Relaxed structures: Fm-3m Cu(100) on P21/c La2Si2O7(001)

15 cells of Cu(100) on 2 of La2Si2O7(001), with [035] along [110]; the film is strained by +1.3% and −2.0% in the plane and +0.7% along its normal. The learned potential PET-MAD placed the film on the substrate, for up to three pairs of terminations. DFT then relaxed up to 6 Å on each side of the interface, with the rest of the substrate held and the rest of the film rigid, and the same atoms of each slab alone.

The interface (Cu105La24O84Si24), relaxed in r2SCAN+rVV10:
237
Lattice="5.4243 8.7458 0 -5.4243 8.7458 0 0 0 46.08" pbc="T T F"
O -1.926 3.251 7.046
O -1.926 11.997 7.046
La -3.741 10.898 7.584
La 1.684 10.898 7.584
O 0.544 3.92 7.67
O 0.544 12.666 7.67
Si -1.016 4.219 7.989
O -1.374 5.777 8.024
Si -1.016 12.964 7.989
O -1.374 14.523 8.024
O -4.178 6.981 9.194
O 1.246 6.981 9.194
O 0.098 1.232 9.258
La -1.108 7.543 9.281
La 4.316 7.543 9.281
O 0.098 9.978 9.258
O -1.272 3.617 9.533
O -2.484 9.982 9.491
O 2.94 9.982 9.491
O -1.272 12.363 9.533
Si -1.139 2.062 9.958
Si -1.139 10.808 9.958
Si -3.954 6.635 10.737
Si 1.471 6.635 10.737
O 1.414 5.079 11.208
O -2.571 7.35 11.241
O 2.853 7.35 11.241
O 1.414 13.825 11.208
O -0.895 1.913 11.544
O 0.222 7.448 11.463
La -3.961 9.674 11.506
La 1.464 9.674 11.506
O -0.895 10.659 11.544
O 0.222 16.194 11.463
O -3.46 11.619 12.635
O 1.965 11.619 12.635
Si 1.575 4.435 12.699
Si 1.575 13.18 12.699
La -1.223 7.076 13.386
La 4.201 7.076 13.386
O -2.616 5.109 13.513
O 2.808 5.109 13.513
O 0.219 4.668 13.579
O 0.219 13.414 13.579
O 0.138 0.736 13.742
O -2.697 9.041 13.676
O 2.728 9.041 13.676
O 0.138 9.482 13.742
La -1.255 2.703 13.87
La -1.255 11.449 13.87
O -4.443 7.246 14.62
O 0.981 7.246 14.62
Si -4.053 8.808 14.557
Si 1.371 8.808 14.557
La 1.495 5.317 15.74
O -1.645 6.428 15.685
O 3.78 6.428 15.685
La 1.495 14.063 15.74
O -2.654 11.843 15.876
O 2.77 11.843 15.876
O -3.883 9.431 16.05
O 1.542 9.431 16.05
O 0.181 3.019 16.132
O 0.181 11.764 16.132
Si -3.879 10.971 16.556
Si 1.545 10.971 16.556
Si -1.358 6.52 17.268
Si -1.358 15.266 17.268
O 0.006 5.727 17.692
O 0.006 14.473 17.692
O -1.354 8.061 17.774
O 4.07 8.061 17.774
O -2.583 5.648 17.948
O 2.841 5.648 17.948
La -1.307 3.428 18.084
O -3.592 11.064 18.139
O 1.832 11.064 18.139
La -1.307 12.174 18.084
O -0.794 1.5 19.204
O -0.794 10.246 19.204
Si -1.184 8.684 19.267
Si 4.24 8.684 19.267
La 1.442 6.043 19.954
La 1.442 14.788 19.954
O 0.049 8.01 20.082
O -2.54 8.451 20.148
O 2.884 8.451 20.148
O 0.049 16.756 20.082
O -0.031 4.078 20.245
O -0.031 12.824 20.245
O -2.621 12.383 20.311
O 2.803 12.383 20.311
La -4.014 10.415 20.438
La 1.41 10.415 20.438
Si -1.389 4.3 21.142
Si -1.383 13.037 21.145
O -1.763 5.863 21.243
O -1.767 14.604 21.191
O 1.025 6.698 22.237
O 1.03 15.459 22.231
La 4.168 7.796 22.27
La -1.223 7.884 22.254
O -0.024 1.28 22.399
O -0.069 10.069 22.357
O -1.25 3.629 22.633
O 2.727 10.098 22.57
O -1.229 12.451 22.663
O -2.659 10.199 22.878
Si 4.11 10.81 23.056
Si -1.213 10.904 23.204
Si -4.053 6.658 23.796
Si 1.292 6.654 23.816
O 2.736 7.282 24.227
O -2.724 7.529 24.185
O 1.472 13.864 24.318
O 1.03 5.155 24.397
O 0.217 7.739 24.444
O 0.16 16.285 24.493
O 4.222 10.422 24.615
La -4.293 9.918 24.736
O -0.76 10.708 24.738
La 1.484 10.014 24.757
Si 1.531 13.382 25.902
Si 1.071 4.605 25.953
O 0.9 3.01 26.062
La 4.075 6.636 26.141
La -1.357 7.301 26.137
O 1.988 11.846 26.058
O 2.512 5.033 26.535
O 0.05 13.617 26.504
O -2.888 5.7 26.617
O -0.095 5.433 26.751
Cu 0.585 2.685 28.227
Cu 2.247 11.482 28.201
Cu -1.262 4.55 28.351
Cu -3.085 9.697 28.442
Cu 0.478 9.72 28.45
Cu 4.109 9.777 28.394
Cu 2.478 4.612 28.487
Cu -3.184 6.376 28.512
Cu 0.55 6.407 28.534
Cu -4.95 8.123 28.523
Cu 2.323 8.123 28.516
Cu -1.318 11.426 28.461
Cu 0.299 13.347 28.474
Cu -1.303 8.12 28.759
Cu -1.307 15.196 28.885
Cu -1.303 2.841 30.081
Cu 2.307 13.245 30.119
Cu 0.505 1.155 30.211
Cu 0.516 4.51 30.157
Cu 2.304 9.916 30.201
Cu -3.13 11.571 30.175
Cu 0.51 11.576 30.172
Cu -1.318 6.245 30.254
Cu 2.252 6.316 30.331
Cu -3.151 8.066 30.315
Cu 0.535 8.081 30.323
Cu -1.31 9.885 30.334
Cu -1.315 13.252 30.321
Cu 0.558 15.047 30.326
Cu 4.111 8.219 30.358
Cu 0.498 2.848 32.045
Cu -1.31 4.534 32.027
Cu -3.132 9.853 32.047
Cu 0.513 9.86 32.048
Cu 2.309 11.599 32.041
Cu 2.291 4.556 32.065
Cu -3.096 6.286 32.065
Cu 0.475 6.29 32.063
Cu -4.929 8.106 32.065
Cu -1.311 8.074 32.051
Cu 2.311 8.112 32.067
Cu 4.114 9.913 32.054
Cu -1.311 11.581 32.097
Cu 0.516 13.298 32.058
Cu -1.309 15.075 32.054
Cu 0.498 1.086 33.856
Cu -1.31 2.835 33.856
Cu 0.499 4.584 33.856
Cu -1.31 6.333 33.856
Cu 2.307 6.333 33.856
Cu -3.118 8.082 33.856
Cu 0.498 8.082 33.856
Cu 4.115 8.082 33.856
Cu -1.31 9.832 33.856
Cu 2.307 9.832 33.856
Cu -3.118 11.581 33.856
Cu 0.498 11.581 33.856
Cu -1.31 13.33 33.856
Cu 2.307 13.33 33.856
Cu 0.499 15.079 33.856
Cu 0.499 2.836 35.622
Cu -1.309 4.585 35.622
Cu 2.307 4.585 35.622
Cu -3.117 6.334 35.622
Cu 0.499 6.334 35.622
Cu -4.925 8.083 35.622
Cu -1.309 8.083 35.622
Cu 2.307 8.083 35.622
Cu -3.117 9.832 35.622
Cu 0.499 9.832 35.622
Cu 4.115 9.832 35.622
Cu -1.309 11.581 35.622
Cu 2.307 11.581 35.622
Cu 0.499 13.331 35.622
Cu -1.309 15.08 35.622
Cu 0.496 1.086 37.409
Cu -1.312 2.835 37.409
Cu 0.496 4.584 37.409
Cu -1.312 6.333 37.409
Cu 2.304 6.333 37.409
Cu -3.12 8.082 37.409
Cu 0.496 8.082 37.409
Cu 4.112 8.082 37.409
Cu -1.312 9.831 37.409
Cu 2.304 9.831 37.409
Cu -3.12 11.581 37.409
Cu 0.496 11.581 37.409
Cu -1.312 13.33 37.409
Cu 2.304 13.33 37.409
Cu 0.496 15.079 37.409
Cu 0.496 2.834 39.138
Cu -1.312 4.583 39.138
Cu 2.304 4.583 39.138
Cu -3.121 6.332 39.138
Cu 0.496 6.332 39.138
Cu -4.929 8.082 39.138
Cu -1.313 8.082 39.138
Cu 2.304 8.082 39.138
Cu -3.121 9.831 39.138
Cu 0.496 9.831 39.138
Cu 4.112 9.831 39.138
Cu -1.312 11.58 39.138
Cu 2.304 11.58 39.138
Cu 0.496 13.329 39.138
Cu -1.313 15.078 39.138

The strained slab of Fm-3m Cu(100) alone (Cu105), relaxed in r2SCAN+rVV10:
105
Lattice="5.4243 8.7458 0 -5.4243 8.7458 0 0 0 24" pbc="T T F"
Cu 0.493 2.843 6.673
Cu -1.315 4.594 6.673
Cu 2.301 4.593 6.673
Cu -3.123 6.343 6.673
Cu 0.494 6.343 6.673
Cu -4.932 8.092 6.673
Cu -1.314 8.091 6.674
Cu 2.301 8.092 6.673
Cu -3.123 9.839 6.673
Cu 0.493 9.841 6.674
Cu 4.109 9.841 6.673
Cu -1.314 11.59 6.673
Cu 2.301 11.59 6.673
Cu 0.493 13.34 6.673
Cu -1.316 15.089 6.673
Cu 0.493 1.095 8.411
Cu -1.315 2.844 8.41
Cu 0.494 4.593 8.41
Cu -1.314 6.342 8.411
Cu 2.302 6.342 8.411
Cu -3.122 8.091 8.412
Cu 0.494 8.091 8.412
Cu 4.109 8.092 8.412
Cu -1.315 9.841 8.412
Cu 2.301 9.841 8.411
Cu -3.123 11.59 8.41
Cu 0.493 11.591 8.411
Cu -1.315 13.339 8.411
Cu 2.302 13.339 8.41
Cu 0.493 15.089 8.412
Cu 0.494 2.845 10.209
Cu -1.314 4.593 10.209
Cu 2.302 4.593 10.209
Cu -3.122 6.343 10.209
Cu 0.494 6.343 10.21
Cu -4.93 8.092 10.209
Cu -1.314 8.092 10.21
Cu 2.302 8.092 10.21
Cu -3.122 9.841 10.209
Cu 0.494 9.841 10.209
Cu 4.11 9.842 10.209
Cu -1.314 11.59 10.209
Cu 2.302 11.591 10.209
Cu 0.494 13.339 10.209
Cu -1.314 15.088 10.209
Cu 0.495 1.095 12.001
Cu -1.313 2.845 12.001
Cu 0.495 4.594 12.001
Cu -1.313 6.343 12.001
Cu 2.303 6.343 12.001
Cu -3.121 8.092 12.001
Cu 0.495 8.092 12.001
Cu 4.111 8.092 12.001
Cu -1.313 9.841 12.001
Cu 2.303 9.841 12.001
Cu -3.121 11.59 12.001
Cu 0.495 11.59 12.001
Cu -1.313 13.339 12.001
Cu 2.303 13.339 12.001
Cu 0.495 15.089 12.001
Cu 0.496 2.845 13.766
Cu -1.313 4.594 13.766
Cu 2.304 4.594 13.766
Cu -3.121 6.343 13.766
Cu 0.495 6.343 13.766
Cu -4.929 8.093 13.766
Cu -1.313 8.093 13.766
Cu 2.304 8.093 13.766
Cu -3.121 9.842 13.766
Cu 0.496 9.842 13.766
Cu 4.112 9.842 13.766
Cu -1.313 11.591 13.766
Cu 2.303 11.591 13.766
Cu 0.496 13.34 13.766
Cu -1.313 15.089 13.766
Cu 0.492 1.095 15.554
Cu -1.316 2.844 15.554
Cu 0.492 4.593 15.554
Cu -1.316 6.343 15.554
Cu 2.3 6.343 15.554
Cu -3.124 8.092 15.554
Cu 0.492 8.092 15.554
Cu 4.109 8.092 15.554
Cu -1.316 9.841 15.554
Cu 2.3 9.841 15.554
Cu -3.124 11.59 15.554
Cu 0.492 11.59 15.554
Cu -1.316 13.339 15.554
Cu 2.3 13.339 15.554
Cu 0.492 15.088 15.554
Cu 0.492 2.844 17.282
Cu -1.316 4.593 17.282
Cu 2.3 4.593 17.282
Cu -3.124 6.342 17.282
Cu 0.492 6.342 17.282
Cu -4.932 8.091 17.282
Cu -1.316 8.091 17.282
Cu 2.3 8.091 17.282
Cu -3.124 9.84 17.282
Cu 0.492 9.84 17.282
Cu 4.108 9.84 17.282
Cu -1.316 11.589 17.282
Cu 2.3 11.589 17.282
Cu 0.492 13.339 17.282
Cu -1.316 15.088 17.282

The interface (Cu105La24O84Si24), relaxed in r2SCAN+rVV10:
237
Lattice="5.4243 8.7458 0 -5.4243 8.7458 0 0 0 46.08" pbc="T T F"
O -0.005 4.089 6.658
O -0.005 12.835 6.658
O -2.684 12.591 6.827
O 2.74 12.591 6.827
La 1.495 5.597 6.908
La 1.495 14.343 6.908
Si -1.318 4.247 7.556
Si -1.318 12.992 7.556
O -1.51 5.895 7.793
O -1.51 14.64 7.793
O -1.134 3.49 8.989
O 1.218 6.728 8.955
O -1.134 12.236 8.989
O 1.218 15.474 8.955
O 0.071 1.001 9.244
La -1.241 7.782 9.19
La 4.183 7.782 9.19
O 0.071 9.747 9.244
O -2.416 9.898 9.578
O 3.008 9.898 9.578
Si -1.078 2.062 9.762
Si -1.078 10.808 9.762
Si -4.023 6.577 10.561
Si 1.401 6.577 10.561
O 1.389 5.036 11.033
O 1.389 13.782 11.033
O -2.671 7.328 11.052
O 2.753 7.328 11.052
O 0.139 7.409 11.196
O 0.139 16.154 11.196
O -0.738 2.287 11.338
La -4.012 9.739 11.304
La 1.412 9.739 11.304
O -0.738 11.032 11.338
Si 1.575 4.435 12.539
O -3.46 11.619 12.475
O 1.965 11.619 12.475
Si 1.575 13.18 12.539
La -1.223 7.076 13.226
La 4.201 7.076 13.226
O 0.219 4.668 13.419
O -2.616 5.109 13.353
O 2.808 5.109 13.353
O 0.219 13.414 13.419
O -2.697 9.041 13.516
O 2.728 9.041 13.516
O 0.138 0.736 13.582
O 0.138 9.482 13.582
La -1.255 2.703 13.71
La -1.255 11.449 13.71
Si -4.053 8.808 14.397
Si 1.371 8.808 14.397
O -4.443 7.246 14.46
O 0.981 7.246 14.46
O -1.645 6.428 15.525
O 3.78 6.428 15.525
La 1.495 5.317 15.58
La 1.495 14.063 15.58
O -2.654 11.843 15.716
O 2.77 11.843 15.716
O -3.883 9.431 15.89
O 1.542 9.431 15.89
O 0.181 3.019 15.972
O 0.181 11.764 15.972
Si -3.879 10.971 16.396
Si 1.545 10.971 16.396
Si -1.358 6.52 17.108
Si -1.358 15.266 17.108
O 0.006 5.727 17.532
O 0.006 14.473 17.532
O -1.354 8.061 17.614
O 4.07 8.061 17.614
O -2.583 5.648 17.788
O 2.841 5.648 17.788
La -1.307 3.428 17.923
La -1.307 12.174 17.923
O -3.592 11.064 17.979
O 1.832 11.064 17.979
O -0.794 1.5 19.044
O -0.794 10.246 19.044
Si -1.184 8.684 19.107
Si 4.24 8.684 19.107
La 1.442 6.043 19.794
La 1.442 14.788 19.794
O 0.049 8.01 19.922
O 0.049 16.756 19.922
O -2.54 8.451 19.988
O 2.884 8.451 19.988
O -0.031 4.078 20.085
O -0.031 12.824 20.085
O -2.621 12.383 20.151
O 2.803 12.383 20.151
La -4.014 10.415 20.278
La 1.41 10.415 20.278
Si -1.389 4.327 20.955
O -1.792 5.88 20.987
O 3.627 5.881 21.003
Si -1.389 13.075 20.956
La -1.229 7.777 22.148
O 0.933 15.248 22.141
O 0.907 6.423 22.207
La 4.174 7.783 22.18
O -0.009 1.349 22.312
O 0.002 10.081 22.275
O -2.64 10.216 22.407
O 2.773 10.183 22.447
O -1.238 3.728 22.477
O -1.208 12.478 22.481
Si -1.283 2.173 22.915
Si -1.265 10.912 22.891
Si -4.134 6.807 23.686
Si 1.235 6.736 23.765
O 2.563 7.664 23.925
O -2.829 7.758 23.865
O 0.075 7.799 24.236
O 0.102 16.532 24.228
La 1.336 9.729 24.353
La -4.016 9.77 24.356
O -1.164 1.982 24.529
O -1.103 10.673 24.49
O 1.515 14.186 24.517
O 1.281 5.407 24.687
O 1.82 3.02 25.601
O 1.347 11.908 25.711
Si 1.374 4.536 26.049
Si 1.356 13.559 25.991
La -1.268 12.024 26.377
La -1.673 3.012 26.517
O -0.03 13.973 26.698
O -0.037 4.513 26.832
O -2.795 5.041 26.967
O 2.559 5.022 27.054
Cu -0.19 14.679 28.649
Cu -2.059 5.991 28.677
Cu 1.689 6.044 28.729
Cu -3.83 7.787 28.813
Cu -0.189 7.752 28.81
Cu 3.444 7.808 28.82
Cu -1.987 9.458 28.842
Cu 1.603 9.491 28.839
Cu -0.2 0.736 28.872
Cu -0.117 4.197 28.86
Cu -3.8 11.108 28.901
Cu 1.627 12.834 28.896
Cu -0.215 11.147 28.995
Cu -2.083 12.92 28.983
Cu 3.421 11.1 29.141
Cu -0.191 5.98 30.526
Cu -2.012 7.648 30.545
Cu 1.605 14.7 30.54
Cu -0.18 16.387 30.549
Cu -1.975 4.265 30.607
Cu 3.436 6 30.584
Cu 1.611 7.676 30.565
Cu -3.808 9.412 30.648
Cu -0.205 12.996 30.597
Cu -0.149 2.472 30.666
Cu 1.591 4.24 30.653
Cu -0.207 9.395 30.663
Cu 3.43 9.363 30.716
Cu -2.028 11.186 30.665
Cu 1.584 11.189 30.7
Cu -0.182 0.672 32.414
Cu -0.2 4.231 32.432
Cu -2.005 5.96 32.414
Cu 1.608 5.965 32.419
Cu -3.811 7.667 32.412
Cu -0.202 7.664 32.421
Cu 3.427 7.662 32.448
Cu -2.008 9.41 32.41
Cu 1.604 9.415 32.422
Cu -3.807 11.197 32.441
Cu -0.212 11.203 32.425
Cu 3.43 11.204 32.416
Cu -2.003 12.972 32.418
Cu 1.614 12.971 32.414
Cu -0.187 14.699 32.424
Cu -0.196 2.446 34.222
Cu -2.004 4.195 34.222
Cu 1.613 4.195 34.222
Cu -0.196 5.944 34.222
Cu 3.421 5.944 34.222
Cu -2.004 7.693 34.222
Cu 1.613 7.693 34.222
Cu -3.812 9.443 34.222
Cu -0.196 9.442 34.222
Cu 3.421 9.443 34.222
Cu -2.004 11.192 34.222
Cu 1.613 11.192 34.222
Cu -0.196 12.941 34.222
Cu 1.612 14.69 34.222
Cu -0.196 16.439 34.222
Cu -0.195 0.697 35.987
Cu -0.195 4.196 35.987
Cu -2.003 5.945 35.987
Cu 1.613 5.945 35.987
Cu -3.812 7.694 35.987
Cu -0.195 7.694 35.987
Cu 3.421 7.694 35.987
Cu -2.003 9.443 35.987
Cu 1.613 9.443 35.987
Cu -3.812 11.192 35.987
Cu -0.195 11.192 35.987
Cu 3.421 11.192 35.987
Cu -2.003 12.941 35.987
Cu 1.613 12.941 35.987
Cu -0.195 14.691 35.987
Cu -0.198 2.446 37.774
Cu -2.006 4.195 37.774
Cu 1.61 4.195 37.774
Cu -0.198 5.944 37.774
Cu 3.418 5.944 37.774
Cu -2.006 7.693 37.774
Cu 1.61 7.693 37.774
Cu -3.815 9.442 37.774
Cu -0.198 9.442 37.774
Cu 3.418 9.442 37.774
Cu -2.006 11.191 37.774
Cu 1.61 11.191 37.774
Cu -0.198 12.941 37.774
Cu 1.61 14.69 37.774
Cu -0.198 16.439 37.774
Cu -0.199 0.696 39.503
Cu -0.198 4.194 39.503
Cu -2.007 5.943 39.503
Cu 1.61 5.943 39.503
Cu -3.815 7.692 39.503
Cu -0.199 7.692 39.503
Cu 3.418 7.692 39.503
Cu -2.007 9.442 39.503
Cu 1.61 9.442 39.503
Cu -3.815 11.191 39.503
Cu -0.198 11.191 39.503
Cu 3.418 11.191 39.503
Cu -2.007 12.94 39.503
Cu 1.61 12.94 39.503
Cu -0.199 14.689 39.503
